Relaxed surfaces of CrZrSbO6 (P42nm)

Miller indices refer to the conventional cell with roughly a = 4.7 Å, c = 9.4 Å. A slab's termination, or an adsorbate's site, needn't be the most stable one. Unless it was free, the lattice is the bulk crystal's, which may come from another functional.

A (110) slab (16 Cr, 96 O, 16 Sb and 16 Zr atoms), relaxed in r2SCAN+U:
144
Lattice="6.6598 0 0 0 18.7144 0 0 0 27.6629" pbc="T T F"
O 0 0.075 7.459
O 0 6.124 7.495
O 0 9.432 7.459
O 0 15.481 7.495
O 0 3.104 7.56
O 0 12.461 7.56
Zr 0 7.727 8.517
Zr 0 17.084 8.517
Sb 0 1.547 8.694
O 2.065 1.484 8.743
O 4.594 1.484 8.743
Cr 0 4.664 8.696
O 2.072 4.766 8.7
O 4.588 4.766 8.7
O 2.065 10.841 8.743
O 4.594 10.841 8.743
Sb 0 10.905 8.694
Cr 0 14.022 8.696
O 2.072 14.123 8.7
O 4.588 14.123 8.7
O 2.124 7.769 8.781
O 4.536 7.769 8.781
O 2.124 17.126 8.781
O 4.536 17.126 8.781
Zr 3.33 3.059 8.946
Zr 3.33 12.416 8.946
Sb 3.33 6.242 9.037
Cr 3.33 9.329 9.017
Sb 3.33 15.599 9.037
Cr 3.33 18.686 9.017
O 0 0.09 10.098
O 0 3.08 10.052
O 0 6.231 10.11
O 0 9.447 10.098
O 0 12.437 10.052
O 0 15.588 10.11
O 3.33 0.045 10.912
O 3.33 3.124 10.92
O 3.33 6.223 10.947
O 3.33 9.402 10.912
O 3.33 12.481 10.92
O 3.33 15.58 10.947
Cr 0 0.021 12.034
Sb 0 6.245 12.042
Cr 0 9.378 12.034
Sb 0 15.602 12.042
O 1.354 1.533 12.141
O 5.306 1.533 12.141
Zr 0 3.106 12.072
O 1.327 4.748 12.14
O 5.333 4.748 12.14
O 1.354 10.89 12.141
O 5.306 10.89 12.141
Zr 0 12.463 12.072
O 1.327 14.105 12.14
O 5.333 14.105 12.14
Sb 3.33 1.564 12.221
Cr 3.33 4.688 12.238
O 1.249 7.8 12.182
O 5.411 7.8 12.182
Sb 3.33 10.922 12.221
Cr 3.33 14.045 12.238
O 1.249 17.158 12.182
O 5.411 17.158 12.182
Zr 3.33 7.785 12.392
Zr 3.33 17.142 12.392
O 3.33 3.113 13.428
O 3.33 12.471 13.428
O 3.33 0.111 13.549
O 3.33 9.468 13.549
O 3.33 6.154 13.584
O 3.33 15.511 13.584
O 0 0.111 14.114
O 0 6.154 14.079
O 0 9.468 14.114
O 0 15.511 14.079
O 0 3.113 14.235
O 0 12.471 14.235
Zr 0 7.785 15.271
Zr 0 17.142 15.271
Sb 0 1.564 15.441
Cr 0 4.688 15.424
Sb 0 10.922 15.441
Cr 0 14.045 15.424
O 1.976 1.533 15.522
O 4.684 1.533 15.522
O 2.003 4.748 15.523
O 4.657 4.748 15.523
O 2.081 7.8 15.481
O 4.579 7.8 15.481
O 1.976 10.89 15.522
O 4.684 10.89 15.522
O 2.003 14.105 15.523
O 4.657 14.105 15.523
O 2.081 17.158 15.481
O 4.579 17.158 15.481
Cr 3.33 0.021 15.628
Zr 3.33 3.106 15.591
Sb 3.33 6.245 15.621
Cr 3.33 9.378 15.628
Zr 3.33 12.463 15.591
Sb 3.33 15.602 15.621
O 0 3.124 16.743
O 0 6.223 16.716
O 0 12.481 16.743
O 0 15.58 16.716
O 0 0.045 16.751
O 0 9.402 16.751
O 3.33 0.09 17.565
O 3.33 3.08 17.611
O 3.33 6.231 17.553
O 3.33 9.447 17.565
O 3.33 12.437 17.611
O 3.33 15.588 17.553
Sb 0 6.242 18.626
Cr 0 9.329 18.646
Sb 0 15.599 18.626
Cr 0 18.686 18.646
Zr 0 3.059 18.717
Zr 0 12.416 18.717
O 1.265 1.484 18.92
O 5.395 1.484 18.92
O 1.206 7.769 18.882
O 5.454 7.769 18.882
O 1.265 10.841 18.92
O 5.395 10.841 18.92
O 1.206 17.126 18.882
O 5.454 17.126 18.882
Sb 3.33 1.547 18.969
Cr 3.33 4.664 18.967
O 1.258 4.766 18.963
O 5.402 4.766 18.963
Sb 3.33 10.905 18.969
Cr 3.33 14.022 18.967
O 1.258 14.123 18.963
O 5.402 14.123 18.963
Zr 3.33 7.727 19.146
Zr 3.33 17.084 19.146
O 3.33 3.104 20.103
O 3.33 12.461 20.103
O 3.33 0.075 20.204
O 3.33 6.124 20.167
O 3.33 9.432 20.204
O 3.33 15.481 20.167

A (100) slab (12 Cr, 72 O, 12 Sb and 12 Zr atoms), relaxed in r2SCAN+U:
108
Lattice="9.4184 0 0 -4.7092 9.3572 0 0 0 28.6632" pbc="T T F"
O 3.005 0.087 7.388
O 7.714 0.087 7.388
O 3.129 3.091 7.536
O 7.838 3.091 7.536
O -1.626 6.113 7.482
O 3.084 6.113 7.482
Zr -2.196 7.711 8.359
Zr 2.513 7.711 8.359
Sb 2.451 1.562 8.497
Sb 7.16 1.562 8.497
Cr -2.255 4.623 8.49
Cr 2.454 4.623 8.49
O 1.313 0.101 9.279
O 6.022 0.101 9.279
O 1.421 3.078 9.314
O 6.13 3.078 9.314
O 1.328 6.218 9.299
O 6.038 6.218 9.299
O 3.77 1.517 9.921
O 8.479 1.517 9.921
O -0.946 4.735 9.906
O 3.764 4.735 9.906
O -0.891 7.807 9.893
O 3.818 7.807 9.893
Cr 0.039 0.019 10.779
Cr 4.748 0.019 10.779
Zr 0.061 3.103 10.849
Zr 4.77 3.103 10.849
Sb 0.035 6.25 10.766
Sb 4.745 6.25 10.766
O -3.801 7.798 11.643
O 0.908 7.798 11.643
O 0.987 1.503 11.749
O 5.697 1.503 11.749
O 0.977 4.768 11.711
O 5.686 4.768 11.711
O 3.325 0.072 12.242
O 8.034 0.072 12.242
O -1.363 6.21 12.197
O 3.346 6.21 12.197
O -1.453 3.11 12.295
O 3.256 3.11 12.295
Zr -2.322 7.78 13.13
Zr 2.387 7.78 13.13
Sb 2.386 1.555 13.173
Sb 7.095 1.555 13.173
Cr -2.321 4.688 13.153
Cr 2.388 4.688 13.153
O 1.489 3.116 14.022
O 6.199 3.116 14.022
O 1.445 0.065 14.092
O 6.154 0.065 14.092
O 1.434 6.205 14.079
O 6.143 6.205 14.079
O 3.788 1.526 14.585
O 8.497 1.526 14.585
O -0.91 4.744 14.571
O 3.799 4.744 14.571
O -0.865 7.795 14.641
O 3.844 7.795 14.641
Cr 0.033 0.01 15.51
Cr 4.743 0.01 15.51
Zr 0.032 3.101 15.533
Zr 4.742 3.101 15.533
Sb 0.031 6.233 15.49
Sb 4.741 6.233 15.49
O 0.971 4.751 16.421
O 5.68 4.751 16.421
O -3.808 7.789 16.368
O 0.901 7.789 16.368
O 0.991 1.531 16.466
O 5.701 1.531 16.466
O -1.367 6.182 16.914
O 3.342 6.182 16.914
O 3.332 0.09 16.952
O 8.041 0.09 16.952
O -1.446 3.12 17.021
O 3.263 3.12 17.021
Zr -2.294 7.782 17.814
Zr 2.415 7.782 17.814
Sb 2.39 1.571 17.898
Sb 7.099 1.571 17.898
Cr -2.316 4.697 17.884
Cr 2.393 4.697 17.884
O 1.415 6.196 18.742
O 6.124 6.196 18.742
O 1.409 0.056 18.757
O 6.118 0.056 18.757
O 1.463 3.128 18.77
O 6.173 3.128 18.77
O -0.934 7.757 19.349
O 3.775 7.757 19.349
O 3.683 1.54 19.364
O 8.392 1.54 19.364
O -1.042 4.78 19.384
O 3.668 4.78 19.384
Sb 0.096 6.241 20.167
Sb 4.805 6.241 20.167
Cr -4.61 9.302 20.173
Cr 0.099 9.302 20.173
Zr 0.158 3.032 20.305
Zr 4.868 3.032 20.305
O 0.774 7.77 21.128
O 5.483 7.77 21.128
O 0.729 1.434 21.182
O 5.438 1.434 21.182
O 0.65 4.766 21.275
O 5.36 4.766 21.275

A (210) slab (20 Cr, 120 O, 20 Sb and 20 Zr atoms), relaxed in r2SCAN+U with the first 72 atoms held:
180
Lattice="14.0869 0 0 1.6559 13.9892 0 0 0 26.1677" pbc="T T F"
Cr 7.044 -0.001 11.082
Sb 4.967 2.337 11.082
Zr 2.882 4.683 11.082
Cr 0.829 6.994 11.082
Sb 12.839 9.331 11.082
Zr 10.753 11.678 11.082
O 3.529 1.108 11.712
O 1.409 3.354 11.743
O 13.532 5.679 11.718
O 11.4 8.103 11.712
O 9.28 10.349 11.743
O 7.316 12.674 11.718
O 10.883 1.384 11.92
O 6.816 5.97 11.936
O 4.667 8.379 11.92
O 14.687 12.964 11.936
O 8.856 3.712 12.013
O 2.64 10.707 12.013
Cr 1.575 1.398 12.135
Sb 13.585 3.735 12.135
Zr 11.5 6.082 12.135
Cr 9.446 8.393 12.135
Sb 7.369 10.73 12.135
Zr 5.284 13.077 12.135
O 6.293 1.435 12.257
O 4.291 3.726 12.333
O 2.151 6.143 12.35
O 14.164 8.429 12.257
O 12.162 10.72 12.333
O 10.022 13.137 12.35
O 13.739 1.793 12.526
O 7.524 8.787 12.526
O 11.661 4.016 12.552
O 9.504 6.418 12.557
O 5.446 11.011 12.552
O 3.289 13.413 12.557
Zr 12.246 0.486 13.188
Cr 10.193 2.797 13.188
Sb 8.116 5.134 13.188
Zr 6.031 7.481 13.188
Cr 3.977 9.792 13.188
Sb 1.9 12.129 13.188
O 8.809 1.482 13.824
O 6.677 3.906 13.818
O 4.558 6.152 13.849
O 2.594 8.477 13.824
O 14.549 10.901 13.818
O 12.429 13.146 13.849
O 2.093 1.773 14.042
O 14.031 4.182 14.026
O 9.964 8.767 14.042
O 7.816 11.177 14.026
O 12.004 6.51 14.119
O 5.789 13.505 14.119
Zr 6.777 1.885 14.241
Cr 4.724 4.196 14.241
Sb 2.647 6.533 14.241
Zr 14.648 8.88 14.241
Cr 12.595 11.191 14.241
Sb 10.518 13.528 14.241
O 9.441 4.233 14.363
O 7.439 6.524 14.439
O 3.226 11.227 14.363
O 15.311 13.518 14.439
O 11.515 1.946 14.456
O 5.299 8.94 14.456
O 2.801 4.591 14.632
O 10.672 11.585 14.632
O 4.782 2.222 14.663
O 14.81 6.814 14.658
O 12.653 9.216 14.663
O 8.594 13.809 14.658
O 0.842 6.893 7.231
O 8.714 13.888 7.231
O 4.873 2.425 7.374
O 12.744 9.42 7.374
O 2.896 4.722 7.516
O 10.768 11.717 7.516
O 0.462 0.31 7.762
O 12.337 2.785 7.808
O 8.334 7.304 7.762
O 6.122 9.779 7.808
Zr 5.254 0.621 7.919
Zr 13.126 7.615 7.919
Cr 3.13 2.87 7.985
Sb 1.05 5.136 7.995
Cr 11.001 9.864 7.985
Sb 8.922 12.131 7.995
O 3.188 0.683 8.161
O 1.145 3.168 8.199
O 13.153 5.365 8.221
O 11.06 7.678 8.161
O 9.017 10.162 8.199
O 6.938 12.36 8.221
O 9.858 4.693 8.275
O 3.643 11.688 8.275
Zr 13.712 1.852 8.751
Zr 7.497 8.847 8.751
Cr 11.748 4.139 8.977
Sb 9.64 6.554 8.955
Cr 5.533 11.133 8.977
Sb 3.425 13.548 8.955
O 12.22 0.458 9.563
O 10.42 2.76 9.619
O 6.005 7.453 9.563
O 4.204 9.755 9.619
O 3.672 3.174 9.832
O 8.033 5.442 9.752
O 1.495 5.611 9.847
O 11.544 10.169 9.832
O 1.818 12.437 9.752
O 9.366 12.605 9.847
O 5.714 0.919 9.879
Zr 8.571 3.562 9.914
O 13.585 7.913 9.879
Zr 2.355 10.557 9.914
Sb 10.417 0.921 10.129
Sb 4.201 7.915 10.129
O 1.155 0.951 10.245
O 8.491 1.251 10.234
Cr 6.232 5.597 10.176
O 10.989 5.673 10.2
O 9.026 7.946 10.245
O 2.275 8.246 10.234
Cr 14.103 12.591 10.176
O 4.773 12.668 10.2
O 13.101 3.313 10.267
O 6.406 3.597 10.33
O 6.886 10.307 10.267
O 14.277 10.591 10.33
O 4.298 5.979 10.387
O 12.169 12.974 10.387
Sb 3.359 0.981 15.308
Cr 13.36 5.548 15.323
Sb 11.23 7.976 15.308
Cr 7.145 12.543 15.323
Zr 1.341 3.368 15.476
Zr 9.212 10.362 15.476
O 9.581 6.837 15.862
O 3.365 13.832 15.862
O 12.061 4.163 16.027
O 5.846 11.157 16.027
O 9.342 0.013 16.112
O 13.849 1.923 16.108
O 5.303 4.568 16.128
O 3.127 7.007 16.112
O 7.633 8.918 16.108
O 13.174 11.562 16.128
O 7.345 2.412 16.165
Zr 10.209 4.996 16.175
Cr 7.763 6.979 16.246
O 1.129 9.406 16.165
Zr 3.993 11.99 16.175
Cr 15.635 13.973 16.246
Sb 11.943 2.26 16.281
Sb 5.728 9.255 16.281
O 2.726 2.324 16.545
O 14.632 4.778 16.508
O 11.957 6.566 16.529
O 10.597 9.319 16.545
O 8.417 11.773 16.508
O 5.742 13.561 16.529
O 12.109 0.407 16.949
O 8.15 5.153 16.932
O 5.894 7.402 16.949
O 1.935 12.148 16.932
O 10.189 2.794 16.97
O 3.974 9.789 16.97
Cr 8.696 1.576 17.404
Sb 6.713 3.874 17.382
Cr 2.48 8.571 17.404
Sb 14.585 10.869 17.382
Zr 4.378 6.131 17.569
Zr 12.25 13.126 17.569
O 9.652 0.432 18.594
O 7.741 2.756 18.57
O 5.648 4.911 18.612
O 3.437 7.427 18.594
O 1.526 9.751 18.57
O 13.52 11.906 18.612
